Relaxed surfaces of YSb3Se6 (Pmn21)

Miller indices refer to the conventional cell with roughly a = 4.0 Å, b = 11.9 Å, c = 11.5 Å. A slab's termination, or an adsorbate's site, needn't be the most stable one. Unless it was free, the lattice is the bulk crystal's, which may come from another functional.

A (010) slab (6 Sb, 12 Se and 2 Y atoms), relaxed in r2SCAN:
20
Lattice="4.0673 0 0 0 11.615 0 0 0 26.0183" pbc="T T F"
Se 0 8.173 7.543
Sb 2.034 6.562 8.381
Se 2.034 11.031 8.581
Se 0 4.388 9.474
Sb 2.034 1.602 10.018
Y 0 9.658 10.058
Se 2.034 7.643 10.741
Se 0 0.666 11.495
Sb 0 5.094 11.891
Se 2.034 3.476 12.73
Se 0 9.284 13.289
Sb 2.034 10.901 14.127
Se 2.034 6.474 14.524
Se 0 1.836 15.278
Y 2.034 3.851 15.96
Sb 0 7.409 16
Se 2.034 10.195 16.544
Se 0 5.224 17.438
Sb 0 0.754 17.638
Se 2.034 2.366 18.475

A (010) slab (6 Sb, 12 Se and 2 Y atoms), relaxed in r2SCAN with the first 8 atoms held:
20
Lattice="4.0673 0 0 0 11.615 0 0 0 26.5621" pbc="T T F"
Se 2.034 10.264 10.855
Se 0 5.115 11.749
Sb 0 0.643 11.975
Se 2.034 2.366 12.732
Se 0 8.173 13.83
Sb 2.034 6.45 14.587
Se 2.034 10.923 14.814
Se 0 4.457 15.707
Se 0 9.22 7.673
Sb 2.034 10.835 8.383
Se 2.034 6.203 8.676
Se 0 1.808 9.558
Sb 0 7.255 10.122
Y 2.034 3.735 10.35
Y 0 9.543 16.212
Sb 2.034 1.447 16.441
Se 2.034 7.615 17.004
Se 0 0.395 17.886
Sb 0 5.027 18.179
Se 2.034 3.412 18.889
